Relaxed point defects in GeZrO4 (I41/a)

Each is one defect in a periodic cell, named by the atoms that it adds and removes. Nearby atoms may have rearranged, and its site needn't be the most stable one. Unless it was free, the lattice is the bulk crystal's, which may come from another functional.

One interstitial Ag atom (AgGe16O64Zr16, charge +1), loosely relaxed in r2SCAN:
97
Lattice="-9.7449 0 0 0 -9.7449 0 -4.8725 -4.8725 10.5942" pbc="T T T"
O -1.25 -9.454 0.418
O -6.159 -9.336 0.431
O -3.596 -2.84 0.432
O -8.506 -2.711 0.418
O -8.432 -7.672 0.459
O -1.33 -4.504 0.454
O -3.432 -7.836 0.55
O -6.337 -4.309 0.574
Ag -4.829 -6.015 0.785
Ge -9.729 -8.568 1.286
Ge -9.764 -3.617 1.278
Zr -7.317 -1.176 1.329
Zr -2.434 -1.247 1.326
Ge -4.844 -8.634 1.387
Zr -7.465 -6.055 1.353
Zr -2.251 -6.129 1.364
Ge -4.91 -3.514 1.408
O -8.881 -9.826 2.205
O -10.548 -7.279 2.224
O -8.939 -4.908 2.209
O -10.613 -2.361 2.207
O -3.999 -9.888 2.265
O -5.774 -7.352 2.273
O -5.733 -2.238 2.266
O -3.939 -4.739 2.354
O -6.45 -9.8 3.102
O -1.573 -9.808 3.076
O -8.157 -7.181 3.111
O -3.281 -7.192 3.12
O -6.455 -4.958 3.12
O -1.565 -4.987 3.118
O -8.158 -2.354 3.08
O -3.279 -2.321 3.12
Ge -2.448 -3.665 3.946
Zr -9.745 -10.959 3.97
Zr -4.869 -10.94 4.02
Ge -7.301 -8.499 3.969
Ge -2.426 -8.521 3.964
Zr -9.734 -6.081 4.005
Zr -4.865 -6.07 4.044
Ge -7.303 -3.633 3.976
O -8.614 -9.353 4.819
O -8.59 -4.505 4.849
O -10.892 -2.81 4.837
O -3.706 -9.361 4.882
O -6.01 -7.658 4.877
O -10.894 -7.647 4.851
O -3.704 -4.502 4.907
O -6.007 -2.798 4.873
O -8.59 -11.833 5.709
O -10.882 -10.067 5.707
O -6.004 -10.094 5.747
O -8.596 -6.926 5.728
O -10.865 -5.241 5.743
O -3.736 -11.801 5.764
O -3.755 -6.912 5.777
O -5.991 -5.236 5.772
Ge -7.293 -10.98 6.586
Ge -12.194 -10.896 6.575
Zr -9.768 -8.466 6.58
Zr -4.876 -8.507 6.642
Ge -7.29 -6.107 6.625
Ge -12.193 -6.044 6.619
Zr -9.714 -3.688 6.575
Zr -4.866 -3.642 6.645
O -8.271 -9.75 7.434
O -6.442 -12.239 7.525
O -11.175 -12.067 7.488
O -13.046 -9.648 7.522
O -6.491 -7.437 7.49
O -11.351 -7.33 7.505
O -8.139 -4.818 7.498
O -12.986 -4.71 7.493
O -8.883 -12.41 8.356
O -3.989 -12.238 8.386
O -5.755 -9.67 8.378
O -10.606 -9.492 8.371
O -8.9 -7.376 8.359
O -4.044 -7.35 8.402
O -10.592 -4.759 8.368
O -5.706 -4.805 8.4
Ge -9.814 -10.994 8.824
Ge -4.874 -10.952 9.245
Zr -7.354 -8.548 9.233
Ge -9.751 -6.075 9.229
Zr -12.171 -13.384 9.257
Zr -7.288 -13.434 9.279
Zr -12.21 -8.462 9.277
Ge -4.887 -6.085 9.34
O -8.356 -10.253 9.842
O -11.167 -11.682 9.933
O -11.049 -6.888 10.145
O -8.448 -5.27 10.146
O -6.092 -11.86 10.194
O -13.398 -10.046 10.188
O -6.193 -6.98 10.156
O -13.317 -5.194 10.157

One interstitial Ag atom (AgGe16O64Zr16, charge +3), loosely relaxed in r2SCAN:
97
Lattice="-9.7449 0 0 0 -9.7449 0 -4.8725 -4.8725 10.5942" pbc="T T T"
O -1.239 -4.648 0.291
O -6.204 -9.431 0.415
O -1.264 -9.329 0.428
O -3.687 -7.801 0.351
O -8.475 -7.701 0.434
O -6.289 -4.588 0.359
O -8.338 -2.81 0.383
O -3.481 -2.852 0.555
Zr -2.543 -6.375 1.127
Ge -9.621 -3.773 1.085
Ge -5.111 -3.529 1.084
Ge -4.978 -8.571 1.349
Zr -7.358 -6.137 1.319
Zr -7.345 -1.196 1.327
Zr -2.387 -1.033 1.306
Ge -9.742 -8.491 1.399
O -4.152 -4.934 2.022
Ag -2.504 -3.832 2.011
O -10.602 -2.521 2.058
O -8.927 -9.869 2.18
O -4.028 -9.818 2.178
O -5.74 -7.205 2.186
O -10.633 -7.135 2.153
O -8.955 -4.973 2.2
O -5.725 -2.329 2.217
O -6.449 -9.749 3.034
O -1.52 -9.724 3.039
O -3.302 -7.223 3.022
O -8.234 -7.26 3.054
O -6.486 -4.952 3.071
O -8.155 -2.338 3.088
O -3.166 -2.121 3.323
O -1.733 -4.779 3.499
Zr -9.69 -10.936 3.997
Zr -4.911 -10.914 3.962
Ge -7.323 -8.493 3.956
Ge -2.443 -8.494 3.975
Zr -4.908 -6.08 3.965
Zr -9.765 -6.03 3.995
Ge -7.294 -3.635 3.98
Ge -2.571 -3.356 4.555
O -8.597 -9.368 4.832
O -3.743 -9.366 4.824
O -6.026 -7.653 4.831
O -10.896 -7.625 4.84
O -5.988 -2.781 4.85
O -8.586 -4.501 4.858
O -3.898 -4.472 4.872
O -10.724 -2.738 4.947
O -8.553 -11.8 5.725
O -10.897 -10.059 5.707
O -5.971 -10.123 5.711
O -8.641 -6.933 5.71
O -3.711 -6.941 5.7
O -6.045 -5.248 5.728
O -3.528 -11.932 5.79
O -10.922 -5.178 5.775
Ge -7.265 -10.96 6.609
Zr -9.73 -8.528 6.591
Zr -4.858 -8.525 6.575
Ge -12.186 -6.106 6.635
Ge -7.314 -6.132 6.582
Zr -9.675 -3.645 6.64
Ge -12.066 -10.928 6.731
Zr -4.924 -3.698 6.66
O -8.158 -9.67 7.449
O -11.276 -12.29 7.545
O -6.471 -12.298 7.479
O -13.05 -9.674 7.493
O -11.308 -7.377 7.53
O -6.458 -7.426 7.453
O -8.174 -4.878 7.516
O -13.044 -4.804 7.495
O -10.651 -9.757 8.308
O -5.743 -9.733 8.297
O -4.024 -7.422 8.349
O -8.874 -12.299 8.367
O -4.026 -12.267 8.392
O -8.881 -7.466 8.392
O -10.596 -4.832 8.409
O -5.721 -4.832 8.373
Zr -7.324 -13.481 9.198
Ge -9.787 -11.029 9.223
Ge -4.918 -10.996 9.248
Zr -12.192 -8.56 9.195
Zr -7.269 -8.582 9.161
Ge -9.707 -6.122 9.213
Ge -4.859 -6.125 9.242
Zr -12.201 -13.432 9.257
O -6.244 -11.884 10.064
O -11.078 -11.849 10.144
O -8.484 -10.14 10.072
O -6.145 -6.985 10.124
O -13.281 -5.311 10.116
O -8.392 -5.342 10.136
O -13.423 -10.081 10.163
O -10.82 -7.113 10.242

One interstitial Ag atom (AgGe16O64Zr16, charge -1), loosely relaxed in r2SCAN:
97
Lattice="-9.7449 0 0 0 -9.7449 0 -4.8725 -4.8725 10.5942" pbc="T T T"
O -6.17 -9.398 0.423
O -1.272 -9.313 0.406
O -8.412 -7.722 0.433
O -3.606 -7.677 0.416
O -6.393 -4.558 0.418
O -1.237 -4.535 0.446
O -8.436 -2.782 0.418
Zr -2.436 -1.074 1.203
Ge -9.708 -8.536 1.321
Ge -4.893 -8.534 1.316
Zr -2.417 -6.292 1.337
Zr -7.358 -6.151 1.293
Ge -9.685 -3.648 1.31
Zr -7.323 -1.183 1.316
Ge -5.216 -3.78 1.561
Ag -2.886 -3.674 1.644
O -4.053 -9.863 2.149
O -8.903 -9.843 2.193
O -5.822 -7.331 2.229
O -10.524 -7.238 2.211
O -4.089 -5.551 2.169
O -8.888 -4.96 2.215
O -10.59 -2.338 2.151
O -5.89 -2.195 2.3
O -6.374 -4.845 3.02
O -6.5 -9.776 3.101
O -1.536 -9.821 3.058
O -3.233 -7.455 3.113
O -8.162 -7.194 3.107
O -8.234 -2.402 3.098
O -1.605 -4.973 3.233
O -3.191 -2.168 3.327
Zr -4.79 -6.216 3.948
Zr -9.748 -10.981 3.955
Zr -4.93 -10.952 3.97
Ge -7.33 -8.496 3.985
Zr -9.747 -6.084 3.984
Ge -7.31 -3.645 3.985
Ge -2.379 -8.649 4.083
Ge -2.439 -3.618 4.156
O -8.636 -9.387 4.824
O -3.792 -4.523 4.834
O -3.754 -9.426 4.902
O -10.842 -7.689 4.866
O -6.005 -7.706 4.872
O -8.582 -4.531 4.854
O -10.802 -2.829 4.909
O -6.025 -2.802 4.878
O -8.601 -11.818 5.743
O -10.958 -10.105 5.707
O -6.01 -10.122 5.736
O -8.572 -6.964 5.679
O -3.695 -6.97 5.727
O -6.005 -5.261 5.691
O -3.709 -11.887 5.79
O -10.872 -5.256 5.787
Ge -7.313 -10.958 6.611
Zr -9.744 -8.524 6.599
Zr -4.872 -8.545 6.62
Ge -7.306 -6.092 6.574
Zr -4.883 -3.688 6.612
Ge -12.184 -10.995 6.659
Ge -12.16 -6.132 6.655
Zr -9.716 -3.683 6.661
O -8.156 -9.636 7.449
O -8.094 -4.75 7.439
O -11.304 -12.29 7.509
O -6.418 -12.221 7.49
O -13.06 -9.717 7.528
O -11.368 -7.484 7.472
O -6.447 -7.371 7.47
O -13.015 -4.813 7.484
O -8.912 -7.329 8.196
O -4.01 -7.394 8.349
O -4.003 -12.299 8.394
O -8.873 -12.232 8.364
O -10.59 -9.691 8.381
O -5.738 -9.648 8.357
O -10.548 -4.871 8.42
O -5.704 -4.786 8.351
Zr -12.121 -13.443 9.247
Zr -7.277 -13.356 9.206
Ge -4.888 -10.971 9.196
Zr -7.353 -8.446 9.188
Ge -4.837 -6.083 9.219
Ge -9.714 -10.951 9.291
Zr -12.193 -8.556 9.27
Ge -9.654 -6.185 9.386
O -11.014 -11.834 10.143
O -6.159 -11.82 10.113
O -13.39 -10.139 10.141
O -8.384 -10.09 10.091
O -11.114 -6.948 10.109
O -6.116 -6.91 10.108
O -13.324 -5.216 10.113
O -8.434 -5.034 10.068
O -8.51 -7.272 10.561

One interstitial Ag atom (AgGe16O64Zr16, atomic moments summing to 0.9 μB), loosely relaxed in r2SCAN:
97
Lattice="-9.7449 0 0 0 -9.7449 0 -4.8725 -4.8725 10.5942" pbc="T T T"
O -3.679 -2.414 0.05
O -6.159 -9.411 0.423
O -1.27 -9.313 0.398
O -8.42 -7.731 0.425
O -3.602 -7.67 0.424
O -6.34 -4.575 0.428
O -8.428 -2.804 0.422
O -1.232 -4.534 0.45
Zr -2.429 -1.06 1.204
Ge -9.711 -8.545 1.324
Ge -4.895 -8.53 1.315
Zr -2.407 -6.267 1.31
Zr -7.386 -6.177 1.284
Ge -9.688 -3.645 1.325
Zr -7.311 -1.208 1.302
Ag -2.912 -3.664 1.61
Ge -5.272 -3.897 1.672
O -4.167 -5.455 2.142
O -10.58 -2.319 2.148
O -8.881 -9.835 2.195
O -4.034 -9.84 2.164
O -5.822 -7.328 2.238
O -10.536 -7.232 2.195
O -8.888 -4.965 2.217
O -5.802 -2.247 2.249
O -6.38 -4.808 3.033
O -6.479 -9.821 3.096
O -1.541 -9.802 3.051
O -3.249 -7.377 3.102
O -8.16 -7.2 3.103
O -8.204 -2.386 3.085
O -1.629 -4.957 3.204
O -3.191 -2.233 3.303
Zr -9.745 -10.966 3.954
Zr -4.893 -10.952 3.977
Ge -2.394 -8.607 4.044
Ge -7.32 -8.522 3.954
Zr -4.824 -6.215 3.987
Zr -9.756 -6.084 3.98
Ge -7.33 -3.615 4.028
Ge -2.423 -3.634 4.197
O -8.623 -9.384 4.822
O -3.808 -4.527 4.831
O -3.74 -9.412 4.881
O -10.854 -7.681 4.854
O -6.017 -7.714 4.864
O -8.595 -4.533 4.852
O -10.78 -2.821 4.904
O -6.003 -2.796 4.872
O -8.57 -11.832 5.725
O -10.93 -10.109 5.713
O -5.99 -10.128 5.739
O -3.71 -6.967 5.73
O -8.603 -6.945 5.694
O -6.022 -5.262 5.686
O -3.677 -11.894 5.773
O -10.909 -5.229 5.761
Ge -7.304 -10.954 6.611
Zr -9.741 -8.524 6.597
Zr -4.873 -8.549 6.624
Ge -7.317 -6.095 6.583
Zr -4.879 -3.684 6.617
Ge -12.166 -10.99 6.659
Ge -12.165 -6.131 6.654
Zr -9.716 -3.678 6.666
O -8.152 -9.635 7.449
O -8.095 -4.744 7.44
O -11.302 -12.293 7.512
O -6.413 -12.22 7.492
O -13.06 -9.718 7.52
O -11.364 -7.482 7.463
O -6.449 -7.377 7.466
O -13.02 -4.816 7.488
O -8.903 -7.332 8.234
O -5.706 -4.791 8.348
O -4.004 -12.3 8.39
O -8.87 -12.225 8.363
O -10.593 -9.69 8.384
O -5.736 -9.643 8.368
O -4.01 -7.398 8.354
O -10.549 -4.874 8.413
Zr -12.126 -13.45 9.243
Zr -7.278 -13.357 9.2
Ge -4.881 -10.97 9.197
Zr -7.35 -8.451 9.188
Ge -4.844 -6.087 9.22
Ge -9.721 -10.953 9.294
Zr -12.191 -8.554 9.263
Ge -9.67 -6.178 9.394
O -11.013 -11.847 10.15
O -6.161 -11.812 10.117
O -13.365 -10.151 10.139
O -8.391 -10.088 10.101
O -11.133 -6.945 10.095
O -6.138 -6.912 10.103
O -13.327 -5.23 10.125
O -8.426 -5.053 10.068

One interstitial Ag atom (AgGe16O64Zr16, charge +2, atomic moments summing to 0.9 μB), loosely relaxed in r2SCAN:
97
Lattice="-9.7449 0 0 0 -9.7449 0 -4.8725 -4.8725 10.5942" pbc="T T T"
O -3.582 -7.706 0.429
O -8.52 -7.591 0.42
O -1.227 -4.593 0.419
O -6.167 -4.477 0.429
O -1.341 -9.384 0.455
O -8.406 -2.8 0.456
O -6.345 -9.201 0.565
O -3.403 -2.982 0.564
Ag -4.875 -1.219 0.784
Ge -9.789 -8.48 1.281
Zr -7.327 -6.059 1.339
Zr -2.422 -6.125 1.339
Ge -9.706 -3.703 1.281
Ge -4.93 -8.364 1.356
Ge -4.819 -3.819 1.356
Zr -2.227 -1.286 1.373
Zr -7.522 -1.152 1.374
O -8.971 -9.771 2.223
O -4.003 -9.722 2.208
O -10.617 -7.23 2.222
O -8.876 -4.952 2.224
O -5.746 -2.462 2.208
O -10.524 -2.412 2.224
O -5.748 -7.13 2.274
O -4 -5.052 2.274
O -1.596 -9.866 3.118
O -6.467 -9.845 3.122
O -3.309 -7.271 3.095
O -8.162 -7.23 3.088
O -1.587 -4.952 3.089
O -6.44 -4.913 3.095
O -8.152 -2.316 3.118
O -3.282 -2.336 3.121
Zr -9.746 -10.963 4.016
Zr -4.875 -10.964 4.049
Ge -7.309 -8.515 3.981
Ge -2.429 -8.537 3.986
Zr -9.747 -6.091 3.982
Zr -4.874 -6.09 4.024
Ge -2.441 -3.666 3.98
Ge -7.319 -3.645 3.984
O -8.59 -9.397 4.857
O -3.733 -9.388 4.863
O -10.879 -7.685 4.855
O -6.021 -7.677 4.886
O -8.614 -4.497 4.854
O -3.729 -4.503 4.885
O -10.904 -2.786 4.857
O -6.017 -2.794 4.864
O -8.61 -11.813 5.731
O -10.885 -10.114 5.731
O -8.595 -6.984 5.711
O -10.9 -5.198 5.711
O -3.759 -11.798 5.775
O -5.991 -10.128 5.775
O -3.72 -6.956 5.751
O -6.029 -5.227 5.752
Ge -7.293 -11.002 6.618
Ge -12.201 -10.927 6.619
Zr -9.699 -8.588 6.585
Zr -4.865 -8.538 6.643
Ge -7.293 -6.146 6.588
Ge -12.201 -6.037 6.588
Zr -9.794 -3.596 6.585
Zr -4.884 -3.645 6.643
O -6.519 -12.349 7.485
O -11.357 -12.201 7.512
O -8.136 -9.728 7.512
O -12.975 -9.58 7.485
O -6.417 -7.384 7.529
O -11.155 -7.194 7.496
O -8.338 -4.99 7.496
O -13.076 -4.799 7.529
O -8.906 -12.28 8.372
O -4.055 -12.235 8.4
O -10.587 -9.65 8.371
O -5.692 -9.693 8.4
O -8.844 -7.562 8.352
O -3.966 -7.372 8.386
O -5.781 -4.812 8.386
O -10.649 -4.623 8.351
Ge -9.746 -6.092 8.714
Ge -9.746 -10.965 9.233
Ge -4.874 -6.092 9.228
Zr -7.347 -13.41 9.255
Zr -12.219 -13.34 9.277
Ge -4.874 -10.964 9.348
Zr -7.273 -8.588 9.276
Zr -12.146 -8.519 9.254
O -11.013 -6.838 9.918
O -8.479 -5.346 9.918
O -6.196 -11.853 10.155
O -11.027 -11.79 10.169
O -13.297 -10.075 10.155
O -8.466 -10.138 10.169
O -6.103 -6.985 10.184
O -13.39 -5.201 10.183
